Relaxed structures: Fm-3m Ba2MgWO6(111) on P-3m1 HfS2(0001)

4 cells of Ba2MgWO6(111) on 9 of HfS2(0001), with [01-1] along [11-20]; the film is strained by −4.7% and −4.7% in the plane and +2.8% along its normal. The learned potential PET-MAD placed the film on the substrate, for up to three pairs of terminations. DFT then relaxed up to 6 Å on each side of the interface, with the rest of the substrate held and the rest of the film rigid, and the same atoms of each slab alone.

The interface (32 Ba, 36 Hf, 16 Mg, 96 O, 72 S and 16 W atoms), relaxed in r2SCAN+rVV10:
268
Lattice="10.8895 0 0 -5.4447 9.4306 0 0 0 56" pbc="T T F"
S 1.813 1.04 7.459
S 5.443 1.04 7.459
S 9.073 1.04 7.459
S -0.002 4.183 7.459
S 3.628 4.183 7.459
S 7.258 4.183 7.459
S -1.817 7.327 7.459
S 1.813 7.327 7.459
S 5.443 7.327 7.459
Hf 1.81 3.13 8.895
Hf 5.439 3.13 8.895
Hf 9.069 3.13 8.895
Hf -0.005 6.273 8.895
Hf 3.624 6.273 8.895
Hf 7.254 6.273 8.895
Hf -1.82 9.417 8.895
Hf 1.81 9.417 8.895
Hf 5.439 9.417 8.895
S -0.003 2.088 10.33
S 3.626 2.088 10.33
S 7.256 2.088 10.33
S -1.818 5.232 10.33
S 1.811 5.232 10.33
S 5.441 5.232 10.33
S -3.633 8.375 10.33
S -0.003 8.375 10.33
S 3.626 8.375 10.33
S 1.815 1.048 13.341
S 5.445 1.048 13.341
S 9.075 1.048 13.341
S 0 4.191 13.341
S 3.63 4.191 13.341
S 7.26 4.191 13.341
S -1.815 7.335 13.341
S 1.815 7.335 13.341
S 5.445 7.335 13.341
Hf 0 0 14.777
Hf 3.63 0 14.777
Hf 7.26 0 14.777
Hf -1.815 3.144 14.777
Hf 1.815 3.144 14.777
Hf 5.445 3.144 14.777
Hf -3.63 6.287 14.777
Hf 0 6.287 14.777
Hf 3.63 6.287 14.777
S 0 2.096 16.212
S 3.63 2.096 16.212
S 7.26 2.096 16.212
S -1.815 5.239 16.212
S 1.815 5.239 16.212
S 5.445 5.239 16.212
S -3.63 8.383 16.212
S 0 8.383 16.212
S 3.63 8.383 16.212
S 1.815 1.048 19.226
S 5.445 1.048 19.226
S 9.075 1.048 19.226
S 0 4.191 19.226
S 3.63 4.191 19.226
S 7.26 4.191 19.226
S -1.815 7.335 19.226
S 1.815 7.335 19.226
S 5.445 7.335 19.226
Hf 0 0 20.662
Hf 3.63 0 20.662
Hf 7.26 0 20.662
Hf -1.815 3.144 20.662
Hf 1.815 3.144 20.662
Hf 5.445 3.144 20.662
Hf -3.63 6.287 20.662
Hf 0 6.287 20.662
Hf 3.63 6.287 20.662
S 0 2.096 22.098
S 3.63 2.096 22.098
S 7.26 2.096 22.098
S -1.815 5.239 22.098
S 1.815 5.239 22.098
S 5.445 5.239 22.098
S -3.63 8.383 22.098
S 0 8.383 22.098
S 3.63 8.383 22.098
S 9.113 1.026 25.031
S 0.064 4.163 25.049
S 1.859 7.325 25.031
S 1.837 1.063 25.117
S 5.453 1.051 25.125
S 3.636 4.177 25.116
S 7.236 4.191 25.08
S 5.47 7.329 25.068
S -1.818 7.368 25.081
Hf -1.803 3.147 26.401
Hf 0.011 6.287 26.404
Hf -3.633 6.298 26.526
Hf 3.66 6.303 26.517
Hf 1.865 9.411 26.461
Hf 5.453 9.408 26.518
Hf 3.615 0.025 26.561
Hf 1.844 3.136 26.585
Hf 5.424 3.156 26.561
S -1.774 5.223 27.9
S -0.052 2.106 27.963
S 3.632 2.103 28.034
S 7.309 2.085 27.952
S 1.789 5.292 27.965
S 5.457 5.258 27.989
S -3.633 8.376 27.99
S 0.042 8.36 27.952
S 3.63 8.391 27.967
Mg 8.833 2.285 30.15
Mg 0.653 6.981 30.153
Ba 0.771 0.635 30.935
Ba 3.496 5.357 30.935
O 8.862 0.636 31.014
O 2.095 7.782 31.016
Ba 6.035 0.744 31.089
O -0.652 3.081 31.078
O 2.016 3.061 31.145
O 7.447 3.081 31.123
O 0.67 5.365 31.076
O -0.729 7.78 31.127
O 3.403 0.67 31.217
O 4.781 3.062 31.217
O 6.125 5.392 31.246
Ba -2.132 5.459 31.188
O -3.392 7.775 31.249
O 4.753 7.769 31.151
W 0.733 3.804 32.189
W 6.071 3.859 32.229
W 3.453 8.522 32.165
W -2.09 8.586 32.231
O 3.376 7.013 33.342
O 2.061 9.329 33.315
O 4.725 9.339 33.34
O 0.662 2.293 33.359
O 6.146 2.285 33.421
O -0.65 4.608 33.368
O 2.012 4.618 33.357
O 4.792 4.602 33.443
O 7.473 4.578 33.44
O -2.018 7.013 33.442
O -3.369 9.329 33.444
O -0.686 9.302 33.422
Ba 3.406 2.263 33.498
Ba 8.845 2.264 33.523
Ba 0.678 6.981 33.523
Ba 6.123 6.98 33.498
Mg 0.674 0.696 34.651
Mg 6.139 0.684 34.655
Mg -2.03 5.4 34.668
Mg 3.397 5.412 34.651
Ba 0.682 3.835 35.835
Ba 6.127 3.835 35.835
Ba -2.04 8.55 35.835
Ba 3.404 8.55 35.835
O -0.725 1.47 35.929
O 2.061 1.52 35.93
O 4.72 1.47 35.929
O 7.505 1.52 35.93
O -2.014 3.798 35.928
O 3.431 3.798 35.928
O -3.447 6.185 35.929
O -0.662 6.235 35.93
O 1.997 6.185 35.929
O 4.783 6.235 35.93
O -4.736 8.513 35.928
O 0.709 8.513 35.928
W 3.405 2.264 37.065
W 8.85 2.264 37.065
W 0.683 6.979 37.065
W 6.127 6.979 37.065
O 3.375 0.728 38.2
O 8.82 0.728 38.2
O -0.694 3.005 38.198
O 4.751 3.005 38.198
O 2.093 3.056 38.202
O 7.538 3.056 38.202
O 0.653 5.443 38.2
O 6.097 5.443 38.2
O -3.416 7.72 38.198
O 2.029 7.72 38.198
O -0.629 7.771 38.202
O 4.815 7.771 38.202
Ba 0.683 0.692 38.293
Ba 6.128 0.692 38.293
Ba -2.039 5.407 38.293
Ba 3.405 5.407 38.293
Mg 0.683 3.836 39.461
Mg 6.128 3.836 39.461
Mg -2.039 8.551 39.461
Mg 3.405 8.551 39.461
Ba 3.404 2.263 40.627
Ba 8.849 2.263 40.627
Ba 0.682 6.978 40.627
Ba 6.127 6.978 40.627
O 0.709 2.226 40.721
O 6.154 2.226 40.721
O -0.725 4.614 40.721
O 4.72 4.614 40.721
O 2.061 4.663 40.722
O 7.505 4.663 40.722
O -2.014 6.941 40.721
O 3.431 6.941 40.721
O -3.447 9.329 40.721
O 1.997 9.329 40.721
O -0.662 9.379 40.722
O 4.783 9.379 40.722
W 0.683 0.692 41.857
W 6.127 0.692 41.857
W -2.04 5.407 41.857
W 3.405 5.407 41.857
O 2.029 1.433 42.99
O 7.473 1.433 42.99
O -0.629 1.485 42.995
O 4.815 1.485 42.995
O -2.07 3.871 42.992
O 3.375 3.871 42.992
O -0.694 6.148 42.99
O 4.751 6.148 42.99
O -3.352 6.2 42.995
O 2.093 6.2 42.995
O -4.792 8.587 42.992
O 0.652 8.587 42.992
Ba 0.683 3.835 43.085
Ba 6.128 3.835 43.085
Ba -2.039 8.55 43.085
Ba 3.405 8.55 43.085
Mg 3.412 2.26 44.26
Mg 8.843 2.267 44.277
Mg 0.676 6.983 44.277
Mg 6.134 6.975 44.26
Ba 6.137 0.687 45.338
Ba -2.03 5.402 45.338
Ba 0.678 0.695 45.418
O 2.014 3.059 45.445
Ba 3.401 5.41 45.418
O 4.736 7.774 45.445
O 8.815 0.669 45.506
O -0.683 3.097 45.509
O 0.648 5.385 45.506
O 2.039 7.812 45.509
O 3.441 0.665 45.573
O 4.8 3.041 45.572
O 7.461 3.057 45.612
O 6.163 5.381 45.573
O -3.367 7.756 45.572
O -0.706 7.772 45.612
W 0.747 3.798 46.64
W 3.469 8.514 46.64
W 6.062 3.872 46.721
W -2.105 8.587 46.721
O 0.703 2.277 47.66
O 2.047 4.59 47.658
O 4.767 4.626 47.743
O 3.425 6.993 47.66
O -3.4 9.341 47.743
O 4.769 9.305 47.658
Ba 8.979 2.191 47.76
Ba 0.812 6.906 47.76
O 6.09 2.364 47.941
O -0.564 4.561 47.893
O 7.392 4.57 47.948
O -2.077 7.079 47.941
O -0.775 9.285 47.948
O 2.158 9.276 47.893
Ba 3.291 2.33 47.989
Ba 6.013 7.046 47.989
Mg 6.15 0.673 48.578
Mg -2.017 5.388 48.578

The strained slab of Fm-3m Ba2MgWO6(111) alone (32 Ba, 16 Mg, 96 O and 16 W atoms), relaxed in r2SCAN+rVV10:
160
Lattice="10.8895 0 0 -5.4447 9.4306 0 0 0 32" pbc="T T F"
Mg 8.839 2.272 6.841
Mg 0.673 6.987 6.841
Ba 0.802 0.625 7.481
O 8.888 0.596 7.523
O -0.579 3.077 7.523
O 0.722 5.311 7.523
Ba 3.524 5.34 7.48
O 2.145 7.792 7.521
O 7.405 3.096 7.578
O -0.761 7.811 7.58
Ba 6.022 0.754 7.718
O 2.053 3.041 7.712
Ba -2.145 5.47 7.718
O 4.776 7.757 7.712
O 3.399 0.672 7.788
O 4.778 3.072 7.792
O 6.121 5.387 7.788
O -3.389 7.787 7.791
W 0.761 3.793 8.737
W 3.483 8.508 8.737
W 6.073 3.869 8.808
W -2.094 8.585 8.809
O -0.636 4.604 9.85
O 2.086 9.319 9.849
O 0.663 2.283 9.884
O 2.024 4.626 9.883
O 3.385 6.998 9.884
O 4.746 9.341 9.883
Ba 3.424 2.255 10.045
O 6.175 2.281 9.951
O 4.806 4.606 10.008
O 7.503 4.568 9.95
O -1.992 6.996 9.952
Ba 6.146 6.971 10.044
O -3.362 9.322 10.008
O -0.664 9.284 9.951
Ba 8.851 2.264 10.101
Ba 0.684 6.98 10.101
Mg 0.688 0.692 11.2
Mg 6.148 0.682 11.184
Mg -2.019 5.398 11.184
Mg 3.411 5.407 11.2
Ba 0.696 3.831 12.374
Ba 6.14 3.831 12.374
Ba -2.027 8.546 12.374
Ba 3.418 8.546 12.374
O -0.712 1.466 12.468
O 2.074 1.516 12.47
O 4.733 1.466 12.468
O 7.519 1.516 12.47
O -2 3.794 12.468
O 3.444 3.794 12.468
O -3.434 6.181 12.468
O -0.648 6.231 12.47
O 2.011 6.181 12.468
O 4.796 6.231 12.47
O -4.723 8.509 12.468
O 0.722 8.509 12.468
W 3.418 2.26 13.604
W 8.863 2.26 13.604
W 0.696 6.975 13.604
W 6.141 6.975 13.604
O 3.388 0.724 14.739
O 8.833 0.724 14.739
O -0.68 3 14.738
O 4.764 3 14.738
O 2.106 3.052 14.742
O 7.551 3.052 14.742
O 0.666 5.439 14.739
O 6.111 5.439 14.739
O -3.403 7.716 14.738
O 2.042 7.716 14.738
O -0.616 7.767 14.742
O 4.829 7.767 14.742
Ba 0.696 0.687 14.833
Ba 6.141 0.687 14.833
Ba -2.026 5.403 14.833
Ba 3.419 5.403 14.833
Mg 0.696 3.832 16.001
Mg 6.141 3.832 16.001
Mg -2.026 8.547 16.001
Mg 3.419 8.547 16.001
Ba 3.418 2.259 17.167
Ba 8.863 2.259 17.167
Ba 0.696 6.974 17.167
Ba 6.14 6.974 17.167
O 0.722 2.222 17.261
O 6.167 2.222 17.261
O -0.712 4.609 17.261
O 4.733 4.609 17.261
O 2.074 4.659 17.262
O 7.519 4.659 17.262
O -2 6.937 17.261
O 3.444 6.937 17.261
O -3.434 9.325 17.261
O 2.011 9.325 17.261
O -0.648 9.374 17.262
O 4.796 9.374 17.262
W 0.696 0.688 18.397
W 6.141 0.688 18.397
W -2.026 5.403 18.397
W 3.418 5.403 18.397
O 2.042 1.429 19.53
O 7.487 1.429 19.53
O -0.616 1.48 19.534
O 4.829 1.48 19.534
O -2.057 3.867 19.532
O 3.388 3.867 19.532
O -0.68 6.144 19.53
O 4.764 6.144 19.53
O -3.338 6.196 19.534
O 2.106 6.196 19.534
O -4.779 8.582 19.532
O 0.666 8.582 19.532
Ba 0.696 3.831 19.625
Ba 6.141 3.831 19.625
Ba -2.026 8.546 19.625
Ba 3.419 8.546 19.625
Mg 3.425 2.255 20.8
Mg 8.856 2.263 20.817
Mg 0.689 6.978 20.817
Mg 6.147 6.971 20.8
Ba 6.15 0.683 21.878
Ba -2.017 5.398 21.878
Ba 0.692 0.691 21.958
O 8.828 0.665 22.046
O -0.67 3.092 22.049
O 2.027 3.054 21.984
O 0.661 5.38 22.046
Ba 3.414 5.406 21.958
O 2.053 7.808 22.049
O 4.749 7.77 21.984
O 3.454 0.661 22.113
O 4.813 3.037 22.112
O 6.176 5.377 22.113
O -3.354 7.752 22.112
O 7.474 3.053 22.152
O -0.693 7.768 22.152
W 0.76 3.794 23.18
W 3.482 8.509 23.18
W 6.075 3.867 23.261
W -2.092 8.583 23.261
O 0.716 2.273 24.2
O 2.06 4.586 24.198
O 3.438 6.988 24.2
O 4.783 9.301 24.198
Ba 8.992 2.186 24.3
O 4.781 4.622 24.282
Ba 0.825 6.902 24.3
O -3.386 9.337 24.282
O -0.551 4.556 24.433
O 2.171 9.272 24.433
Ba 3.304 2.326 24.528
O 6.104 2.36 24.48
O 7.405 4.566 24.488
Ba 6.026 7.042 24.528
O -2.063 7.075 24.48
O -0.762 9.281 24.488
Mg 6.163 0.669 25.118
Mg -2.004 5.384 25.118
